Relaxed structures from a DFT study of the Si vacancy at the C core of the Frank partial of vacancy type in SiC (P63mc)

They can include metastable forms and reference structures, such as a clean host or a free molecule. Learned potentials proposed many of the starting structures, and made any amorphous part.

The defect in the dipole's cell (C360Si359, charge +1, net moment 1 μB), relaxed in r2SCAN:
719
Lattice="15.9459 -19.0004 0.0069 16.0182 19.0004 0.1043 0 0 12.3107" pbc="T T T"
C 15.935 -9.069 0.032
Si 19.478 -8.441 0.048
Si 10.647 -5.575 0.024
C 21.259 -9.011 0.051
C 19.478 -6.551 0.071
C 14.185 -6.471 0.051
Si 15.973 -5.918 0.068
Si 21.233 -5.87 0.074
C 16.007 -4.044 0.104
C 21.243 -4.002 0.094
C 10.666 -3.704 0.078
Si 17.775 -3.432 0.109
Si 12.465 -3.244 0.104
C 17.837 -1.557 0.148
Si 21.344 -0.916 0.15
C 9.373 2.637 0.118
Si 10.854 3.821 0.141
Si 21.254 3.986 0.144
Si 16.045 4.071 0.147
Si 7.159 5.701 0.068
C 10.742 5.65 0.106
C 21.283 5.847 0.105
C 16.025 5.942 0.119
Si 12.499 6.409 0.112
Si 17.784 6.575 0.113
C 7.146 7.62 0.063
C 12.487 8.277 0.092
C 17.778 8.466 0.089
Si 10.674 8.688 0.083
Si 16.003 9.088 0.089
C 10.668 10.567 0.063
C 12.459 -1.356 0.173
Si 16.094 -0.918 0.157
C 16.092 0.946 0.188
C 10.634 1.29 0.208
Si 14.357 1.58 0.196
Si 19.53 1.552 0.219
C 14.303 3.437 0.154
C 19.496 3.422 0.152
Si 10.664 -0.584 0.261
C 21.266 0.914 0.302
Si 6.382 0.248 1.279
C 25.257 0.456 1.347
C 7.982 -3.357 1.438
C 2.63 -2.905 1.449
Si 4.457 -2.325 1.43
C 4.525 -0.369 1.362
Si 0.798 0.323 1.429
C 16.801 -16.755 1.471
C 18.636 -14.208 1.52
C 13.242 -14.038 1.502
Si 15.041 -13.488 1.514
Si 20.426 -13.533 1.543
C 15.048 -11.568 1.543
C 9.737 -11.101 1.52
Si 13.291 -10.819 1.537
C 7.946 -8.395 1.506
Si 11.514 -8.144 1.541
C 6.156 -5.693 1.484
Si 7.962 -5.257 1.475
Si 24.218 -1.105 1.539
C 30.901 -0.305 1.539
Si 27.187 0.53 1.48
C 6.435 2.238 1.466
Si 2.686 2.873 1.47
C 20.412 -11.604 1.571
Si 18.616 -11.002 1.561
C 18.601 -9.101 1.58
C 13.266 -8.924 1.555
C 23.929 -8.757 1.597
Si 16.831 -8.454 1.576
Si 22.123 -8.314 1.594
C 16.837 -6.562 1.601
C 22.116 -6.445 1.609
C 11.509 -6.257 1.56
Si 18.605 -5.937 1.612
Si 13.321 -5.8 1.581
Si 23.862 -5.714 1.6
C 18.631 -4.062 1.639
C 13.355 -3.932 1.616
C 23.837 -3.893 1.597
Si 15.146 -3.394 1.64
Si 20.384 -3.406 1.64
Si 9.794 -3.017 1.62
Si 25.49 -2.976 1.592
C 29.11 -2.93 1.567
C 27.372 2.519 1.563
Si 29.195 3.026 1.576
Si 8.212 3.139 1.579
Si 23.883 3.795 1.576
C 8.105 5.116 1.575
C 23.94 5.642 1.589
Si 25.761 6 1.602
Si 9.81 6.096 1.635
Si 20.423 6.504 1.643
C 9.81 7.981 1.622
Si 7.996 8.363 1.597
C 15.136 8.436 1.632
C 20.424 8.386 1.622
Si 23.999 8.715 1.611
Si 13.343 8.957 1.63
Si 18.662 9.074 1.625
C 13.325 10.852 1.607
C 18.643 10.972 1.606
Si 11.514 11.304 1.6
Si 22.2 11.398 1.606
Si 16.861 11.635 1.605
C 11.496 13.218 1.588
C 16.841 13.557 1.584
Si 13.217 14.092 1.581
Si 18.636 14.166 1.581
Si 14.972 16.756 1.556
C 15.196 -1.524 1.675
C 20.469 -1.544 1.681
Si 13.452 -0.87 1.697
Si 18.708 -0.934 1.688
C 18.677 0.93 1.746
C 13.456 0.967 1.709
Si 16.94 1.571 1.721
C 11.721 3.395 1.721
C 16.899 3.446 1.69
C 22.097 3.355 1.687
Si 13.447 4.023 1.701
Si 18.648 4.057 1.687
C 13.397 5.868 1.66
C 18.649 5.932 1.656
Si 15.147 6.554 1.656
C 9.807 -1.157 1.825
Si 11.702 1.591 1.757
Si 22.163 1.51 1.88
C 8.657 -0.298 2.37
C 7.239 -0.676 2.682
Si 24.479 1.271 2.833
Si 7.125 -2.6 2.935
Si 3.571 0.299 2.929
C 14.051 -16.692 3.006
Si 15.885 -16.099 3.015
C 15.926 -14.174 3.048
Si 12.39 -13.298 3.045
Si 8.848 -7.862 3.046
C 8.827 -5.963 3.029
Si 5.292 -4.983 3.015
C 5.309 -3.053 2.982
C 1.727 -0.328 2.958
C 28.063 -0.269 3.042
C 3.619 2.228 2.995
Si 5.447 2.895 3.019
Si 17.726 -13.559 3.062
C 17.725 -11.64 3.093
C 12.391 -11.382 3.072
Si 15.948 -10.967 3.087
Si 21.282 -10.906 3.114
Si 10.643 -10.572 3.062
C 15.935 -9.068 3.108
C 21.26 -9.013 3.128
C 10.603 -8.678 3.073
Si 14.176 -8.354 3.098
Si 19.478 -8.442 3.125
Si 24.8 -8.044 3.138
C 19.478 -6.551 3.148
C 14.182 -6.467 3.119
C 24.797 -6.172 3.138
Si 15.971 -5.919 3.14
Si 10.651 -5.572 3.101
Si 26.519 -5.266 3.134
Si 22.982 -3.319 3.135
C 26.488 -3.335 3.128
Si 28.156 -2.331 3.101
C 23.142 -1.422 3.11
Si 29.965 0.357 3.075
C 24.704 3.089 3.094
Si 26.55 3.322 3.112
C 5.415 4.848 3.068
C 26.61 5.245 3.137
Si 7.162 5.691 3.109
Si 23.081 6.323 3.14
C 7.15 7.614 3.121
C 23.082 8.197 3.148
C 10.666 10.566 3.14
C 21.303 10.836 3.147
C 15.978 10.986 3.147
Si 14.178 11.56 3.143
Si 19.534 11.573 3.144
C 14.148 13.499 3.123
C 19.514 13.488 3.125
Si 15.928 14.189 3.12
C 15.903 16.118 3.098
Si 17.726 16.745 3.089
Si 21.232 -5.87 3.151
C 16.005 -4.044 3.171
C 21.243 -4.002 3.17
C 10.688 -3.701 3.152
Si 17.774 -3.433 3.181
Si 12.526 -3.319 3.181
C 17.833 -1.558 3.216
Si 16.087 -0.925 3.22
Si 21.343 -0.916 3.226
C 16.078 0.939 3.246
C 9.023 2.864 3.22
C 14.307 3.425 3.237
C 19.496 3.42 3.229
Si 10.757 3.783 3.239
Si 21.254 3.985 3.222
Si 16.045 4.064 3.228
C 10.706 5.629 3.195
C 21.283 5.846 3.183
C 16.023 5.937 3.199
Si 12.478 6.395 3.193
Si 17.782 6.573 3.192
C 12.479 8.268 3.171
C 17.776 8.464 3.168
Si 10.669 8.687 3.16
Si 21.326 8.947 3.158
Si 16.002 9.085 3.168
C 12.644 -1.491 3.255
Si 10.94 -0.851 3.312
C 11.008 0.933 3.344
Si 14.337 1.568 3.254
Si 19.529 1.55 3.293
C 21.266 0.914 3.379
Si 9.203 1.039 3.505
Si 6.309 0.202 4.334
C 4.476 -0.377 4.441
C 25.257 0.456 4.425
C 16.799 -16.756 4.547
C 7.984 -3.341 4.504
C 2.617 -2.912 4.529
Si 4.438 -2.331 4.508
Si 0.793 0.322 4.508
Si 2.683 2.873 4.546
C 18.637 -14.207 4.595
C 13.243 -14.038 4.579
Si 15.042 -13.488 4.592
Si 20.428 -13.529 4.619
C 15.05 -11.568 4.621
C 20.415 -11.6 4.647
C 9.737 -11.101 4.598
Si 18.618 -11.001 4.638
Si 13.293 -10.819 4.614
C 13.269 -8.923 4.632
C 7.946 -8.395 4.584
Si 11.515 -8.146 4.619
C 11.512 -6.26 4.638
C 6.158 -5.69 4.561
Si 7.963 -5.246 4.553
C 29.108 -2.931 4.645
Si 24.217 -1.105 4.617
C 30.898 -0.306 4.617
Si 27.188 0.53 4.558
C 6.363 2.265 4.557
C 27.373 2.519 4.641
Si 14.971 16.755 4.635
C 18.6 -9.1 4.658
C 23.925 -8.756 4.673
Si 16.83 -8.454 4.653
Si 22.119 -8.313 4.672
C 16.834 -6.561 4.677
C 22.113 -6.443 4.687
Si 18.603 -5.937 4.688
Si 13.33 -5.823 4.668
Si 23.861 -5.714 4.677
C 18.629 -4.062 4.714
C 13.379 -3.97 4.712
C 23.836 -3.894 4.675
Si 15.165 -3.409 4.723
Si 20.382 -3.406 4.716
Si 9.8 -3.013 4.696
Si 25.489 -2.976 4.67
Si 29.196 3.026 4.654
Si 8.049 3.308 4.709
Si 23.883 3.795 4.654
C 8.048 5.211 4.691
C 23.94 5.642 4.667
C 13.384 5.852 4.736
C 18.649 5.93 4.734
Si 25.761 6 4.68
Si 9.791 6.11 4.721
Si 15.139 6.545 4.732
Si 20.423 6.503 4.72
C 9.807 7.988 4.703
Si 7.99 8.363 4.673
C 15.131 8.43 4.71
C 20.423 8.385 4.701
Si 23.999 8.715 4.689
Si 13.338 8.952 4.706
Si 18.661 9.073 4.704
C 13.323 10.849 4.684
C 18.642 10.97 4.688
Si 11.513 11.304 4.677
Si 22.201 11.401 4.684
Si 16.859 11.633 4.683
C 11.495 13.218 4.666
C 16.837 13.554 4.664
Si 13.216 14.092 4.659
Si 18.631 14.163 4.659
C 15.248 -1.544 4.766
C 20.468 -1.545 4.756
Si 13.523 -0.904 4.79
Si 18.706 -0.937 4.762
C 13.543 0.937 4.816
C 18.673 0.927 4.817
Si 16.935 1.565 4.792
C 11.69 3.332 4.778
C 16.901 3.441 4.766
C 22.097 3.354 4.765
Si 13.422 4.003 4.768
Si 18.648 4.054 4.764
C 9.927 -1.174 4.892
Si 11.809 1.518 4.863
Si 22.161 1.509 4.958
C 8.748 -0.081 5.17
C 7.282 -0.576 5.701
Si 24.478 1.271 5.912
Si 7.167 -2.529 5.992
C 1.718 -0.329 6.04
Si 3.557 0.296 6.009
C 14.053 -16.692 6.084
Si 15.888 -16.099 6.094
C 15.928 -14.174 6.126
Si 17.729 -13.56 6.141
Si 12.391 -13.297 6.123
C 12.392 -11.381 6.149
Si 10.643 -10.571 6.14
Si 8.848 -7.859 6.123
C 8.829 -5.958 6.105
Si 5.307 -4.962 6.091
C 5.337 -3.016 6.055
C 28.064 -0.27 6.12
C 3.6 2.228 6.081
Si 5.415 2.9 6.105
C 17.728 -11.641 6.171
Si 15.951 -10.968 6.165
Si 21.272 -10.891 6.197
C 15.938 -9.07 6.186
C 21.253 -9.003 6.206
C 10.603 -8.678 6.151
Si 14.179 -8.36 6.179
Si 19.473 -8.437 6.203
Si 24.798 -8.045 6.216
C 14.188 -6.479 6.205
C 19.473 -6.547 6.226
C 24.796 -6.173 6.215
Si 15.974 -5.924 6.223
Si 21.23 -5.869 6.229
Si 10.654 -5.573 6.178
Si 26.518 -5.266 6.212
C 21.24 -4.001 6.248
C 10.695 -3.704 6.23
Si 22.981 -3.319 6.213
C 26.488 -3.335 6.206
Si 28.156 -2.331 6.179
C 23.14 -1.422 6.187
Si 29.966 0.356 6.155
C 24.704 3.089 6.171
Si 26.55 3.322 6.19
C 5.401 4.859 6.155
C 26.61 5.245 6.214
Si 7.13 5.745 6.215
Si 23.081 6.323 6.217
C 7.136 7.648 6.215
C 23.082 8.197 6.226
C 12.476 8.264 6.248
C 17.775 8.463 6.246
Si 10.668 8.691 6.238
Si 21.326 8.948 6.235
Si 16 9.083 6.245
C 10.666 10.569 6.218
C 21.305 10.838 6.225
C 15.977 10.985 6.225
Si 14.177 11.559 6.219
Si 19.539 11.579 6.221
C 14.146 13.498 6.201
C 19.525 13.5 6.201
Si 15.926 14.188 6.198
C 15.9 16.117 6.178
Si 17.721 16.745 6.169
C 16.014 -4.052 6.257
Si 17.78 -3.436 6.263
Si 12.535 -3.329 6.259
C 17.852 -1.563 6.301
C 12.674 -1.502 6.338
Si 16.113 -0.93 6.309
Si 21.34 -0.917 6.304
C 16.109 0.934 6.337
Si 14.38 1.56 6.346
C 8.999 2.87 6.27
C 14.302 3.419 6.307
C 19.496 3.418 6.306
Si 10.744 3.762 6.3
Si 21.254 3.984 6.299
Si 16.042 4.062 6.3
C 10.702 5.616 6.265
C 21.283 5.845 6.261
C 16.021 5.934 6.274
Si 12.472 6.389 6.268
Si 17.781 6.572 6.268
Si 10.968 -0.862 6.39
C 11.036 0.926 6.438
Si 19.524 1.548 6.371
C 21.262 0.913 6.455
Si 9.222 1.038 6.566
Si 6.346 0.225 7.388
C 4.495 -0.366 7.511
C 25.258 0.455 7.503
C 16.799 -16.756 7.631
C 6.162 -5.683 7.637
Si 7.965 -5.237 7.625
C 7.99 -3.326 7.573
C 2.626 -2.906 7.605
Si 4.45 -2.317 7.581
Si 0.798 0.322 7.59
Si 27.188 0.53 7.636
C 6.367 2.277 7.635
Si 2.682 2.872 7.632
C 18.636 -14.207 7.68
C 13.243 -14.038 7.657
Si 15.043 -13.488 7.67
Si 20.425 -13.528 7.706
C 15.05 -11.569 7.699
C 20.414 -11.599 7.731
C 9.737 -11.101 7.675
Si 18.617 -11 7.718
Si 13.293 -10.819 7.693
C 18.6 -9.099 7.737
C 13.269 -8.924 7.713
Si 16.83 -8.454 7.734
C 7.946 -8.394 7.66
Si 11.515 -8.147 7.697
C 11.514 -6.261 7.716
Si 13.332 -5.824 7.749
Si 25.489 -2.976 7.747
C 29.109 -2.93 7.723
Si 24.216 -1.105 7.694
C 30.901 -0.306 7.699
C 27.373 2.519 7.718
Si 29.196 3.026 7.732
Si 23.883 3.795 7.731
C 23.94 5.642 7.744
C 11.495 13.219 7.744
C 16.841 13.557 7.74
Si 13.216 14.092 7.737
Si 18.636 14.168 7.735
Si 14.972 16.756 7.714
C 23.925 -8.754 7.757
Si 22.118 -8.311 7.751
C 16.835 -6.562 7.761
C 22.113 -6.442 7.765
Si 18.603 -5.937 7.77
Si 23.861 -5.714 7.755
C 18.63 -4.062 7.799
C 13.381 -3.972 7.795
C 23.836 -3.894 7.752
Si 15.168 -3.41 7.805
Si 20.383 -3.407 7.798
Si 9.803 -3.012 7.771
C 20.47 -1.545 7.839
Si 18.709 -0.938 7.849
Si 8.05 3.318 7.775
C 11.697 3.335 7.842
C 16.903 3.441 7.841
C 22.097 3.354 7.842
Si 13.428 4.007 7.838
Si 18.649 4.054 7.84
C 8.047 5.218 7.769
C 13.386 5.855 7.81
C 18.65 5.93 7.81
Si 25.761 6 7.758
Si 9.791 6.113 7.792
Si 15.141 6.546 7.808
Si 20.424 6.503 7.797
C 9.806 7.99 7.777
Si 7.989 8.367 7.762
C 15.132 8.431 7.787
C 20.423 8.386 7.777
Si 23.999 8.716 7.766
Si 13.339 8.953 7.782
Si 18.662 9.075 7.78
C 13.323 10.85 7.761
C 18.644 10.974 7.763
Si 11.513 11.305 7.756
Si 22.203 11.405 7.76
Si 16.861 11.635 7.759
C 15.258 -1.546 7.85
Si 13.538 -0.903 7.871
C 13.562 0.938 7.9
C 18.679 0.927 7.904
Si 11.833 1.524 7.94
Si 16.944 1.565 7.881
C 9.924 -1.173 7.963
Si 22.16 1.508 8.034
C 8.752 -0.082 8.227
C 7.273 -0.567 8.774
Si 24.479 1.27 8.989
C 5.341 -3.016 9.13
Si 7.166 -2.528 9.063
C 1.739 -0.327 9.122
Si 3.589 0.3 9.088
C 14.052 -16.692 9.163
Si 15.886 -16.099 9.174
C 15.926 -14.174 9.205
Si 17.726 -13.559 9.221
Si 12.39 -13.298 9.201
C 12.391 -11.382 9.227
Si 15.949 -10.967 9.244
Si 10.643 -10.571 9.218
C 10.603 -8.677 9.229
Si 8.848 -7.859 9.198
C 8.829 -5.957 9.18
Si 5.308 -4.962 9.167
C 28.064 -0.269 9.198
Si 29.966 0.357 9.233
C 3.618 2.229 9.167
Si 5.441 2.902 9.19
C 24.703 3.088 9.249
C 5.411 4.854 9.243
Si 17.732 16.748 9.247
C 17.726 -11.64 9.25
Si 21.279 -10.901 9.281
C 15.936 -9.069 9.266
C 21.258 -9.01 9.285
Si 14.177 -8.356 9.261
Si 19.477 -8.44 9.282
Si 24.799 -8.043 9.296
C 19.477 -6.55 9.305
C 14.183 -6.47 9.293
C 24.797 -6.171 9.293
Si 15.972 -5.92 9.306
Si 21.231 -5.869 9.308
Si 10.654 -5.575 9.255
Si 26.518 -5.265 9.289
C 16.007 -4.047 9.345
C 21.242 -4.002 9.328
C 10.696 -3.701 9.307
Si 17.776 -3.434 9.347
Si 12.535 -3.322 9.337
Si 22.982 -3.319 9.291
C 26.488 -3.334 9.283
Si 28.156 -2.331 9.257
C 23.142 -1.422 9.266
C 9.032 2.876 9.314
Si 26.549 3.322 9.267
C 26.609 5.245 9.292
C 10.709 5.632 9.333
Si 7.152 5.709 9.316
C 21.283 5.846 9.338
C 16.026 5.939 9.349
Si 23.081 6.323 9.295
Si 12.481 6.398 9.343
Si 17.784 6.575 9.344
C 7.146 7.626 9.309
C 23.082 8.198 9.302
C 12.48 8.27 9.325
C 17.777 8.466 9.323
Si 10.669 8.69 9.315
Si 21.327 8.949 9.312
Si 16.003 9.087 9.321
C 10.666 10.569 9.297
C 21.305 10.84 9.301
C 15.979 10.988 9.301
Si 14.179 11.561 9.296
Si 19.539 11.581 9.298
C 14.149 13.5 9.278
C 19.526 13.502 9.278
Si 15.93 14.19 9.275
C 15.907 16.12 9.255
C 17.841 -1.56 9.388
C 12.667 -1.495 9.412
Si 16.098 -0.926 9.4
Si 21.344 -0.917 9.384
Si 10.976 -0.849 9.445
C 16.101 0.938 9.427
Si 14.371 1.572 9.435
C 14.315 3.428 9.376
C 19.495 3.42 9.385
Si 10.769 3.789 9.36
Si 21.254 3.985 9.377
Si 16.051 4.067 9.374
C 11.048 0.934 9.509
C 21.266 0.913 9.535
Si 19.529 1.55 9.452
Si 9.252 1.06 9.611
Si 6.384 0.261 10.476
C 4.539 -0.368 10.605
C 25.257 0.456 10.58
C 16.801 -16.755 10.708
C 13.242 -14.038 10.735
Si 15.041 -13.488 10.748
C 7.946 -8.394 10.736
C 6.159 -5.686 10.714
Si 7.962 -5.248 10.701
C 7.988 -3.341 10.652
C 2.637 -2.902 10.685
Si 4.467 -2.32 10.662
Si 0.802 0.323 10.666
Si 27.187 0.53 10.713
C 6.42 2.261 10.725
Si 2.686 2.873 10.71
C 18.636 -14.208 10.756
Si 20.426 -13.533 10.786
C 15.048 -11.568 10.777
C 20.412 -11.603 10.809
C 9.737 -11.101 10.753
Si 18.616 -11.001 10.796
Si 13.292 -10.82 10.771
C 18.601 -9.1 10.814
C 13.266 -8.924 10.79
C 23.928 -8.755 10.834
Si 16.831 -8.454 10.811
Si 22.122 -8.313 10.829
Si 11.515 -8.145 10.775
C 16.837 -6.562 10.838
C 22.115 -6.444 10.843
C 11.51 -6.257 10.796
Si 18.605 -5.937 10.847
Si 13.323 -5.804 10.836
Si 23.862 -5.713 10.833
C 23.837 -3.893 10.831
Si 25.49 -2.976 10.825
C 29.11 -2.93 10.8
Si 24.218 -1.105 10.772
C 30.903 -0.305 10.775
C 27.372 2.519 10.796
Si 29.195 3.026 10.81
Si 23.882 3.795 10.809
C 23.94 5.642 10.822
Si 25.761 6 10.835
Si 7.994 8.365 10.841
Si 23.999 8.715 10.843
C 13.325 10.853 10.838
C 18.645 10.976 10.841
Si 11.514 11.305 10.833
Si 22.201 11.402 10.838
Si 16.862 11.637 10.837
C 11.496 13.219 10.821
C 16.844 13.559 10.818
Si 13.217 14.093 10.814
Si 18.64 14.17 10.813
Si 14.974 16.757 10.79
C 18.631 -4.062 10.876
C 13.357 -3.938 10.892
Si 15.15 -3.396 10.889
Si 20.384 -3.406 10.875
Si 9.8 -3.047 10.854
C 15.21 -1.528 10.942
C 20.47 -1.544 10.917
Si 18.71 -0.935 10.927
Si 8.183 3.209 10.894
C 11.734 3.395 10.892
C 16.9 3.446 10.922
C 22.097 3.355 10.921
Si 13.456 4.028 10.904
Si 18.648 4.057 10.919
C 8.094 5.149 10.877
C 13.402 5.872 10.885
C 18.65 5.932 10.888
Si 9.813 6.106 10.877
Si 20.424 6.504 10.875
Si 15.15 6.556 10.884
C 9.81 7.986 10.857
C 15.137 8.438 10.864
C 20.424 8.386 10.854
Si 13.344 8.958 10.859
Si 18.663 9.077 10.858
C 9.83 -1.177 10.965
Si 13.474 -0.869 10.966
C 18.679 0.93 10.982
C 13.512 0.968 10.991
Si 11.779 1.595 11.017
Si 16.944 1.571 10.962
C 8.692 -0.255 11.124
Si 22.162 1.51 11.113
C 7.446 -0.575 11.862
Si 24.479 1.271 12.066
C 14.051 -16.691 12.239
Si 15.885 -16.098 12.25
Si 5.313 -4.964 12.248
C 5.357 -3.009 12.212
Si 7.199 -2.562 12.172
C 1.739 -0.327 12.195
Si 3.589 0.3 12.167
C 3.624 2.228 12.238
C 15.925 -14.174 12.282
Si 17.725 -13.559 12.297
Si 12.39 -13.298 12.278
C 17.724 -11.64 12.327
C 12.39 -11.383 12.305
Si 15.948 -10.967 12.321
Si 10.643 -10.571 12.295
C 10.602 -8.677 12.307
Si 14.177 -8.356 12.335
Si 8.846 -7.862 12.277
C 8.824 -5.963 12.259
Si 28.157 -2.331 12.334
C 23.143 -1.422 12.343
C 28.064 -0.269 12.275
Si 29.966 0.357 12.309
Si 5.452 2.89 12.262
C 24.703 3.089 12.327
Si 26.549 3.322 12.345
C 5.415 4.846 12.314
C 15.907 16.12 12.332
Si 17.732 16.748 12.323
Si 21.28 -10.903 12.354
Si 24.801 -8.043 12.372
C 24.798 -6.172 12.371
Si 26.519 -5.265 12.367
Si 22.983 -3.319 12.369
C 26.489 -3.335 12.361
C 26.609 5.245 12.37
Si 23.081 6.323 12.372
C 23.082 8.198 12.38
Si 21.326 8.947 12.39
C 21.305 10.837 12.378
C 15.979 10.989 12.379
Si 14.179 11.561 12.374
Si 19.54 11.58 12.376
C 14.149 13.5 12.356
C 19.529 13.504 12.357
Si 15.93 14.191 12.352
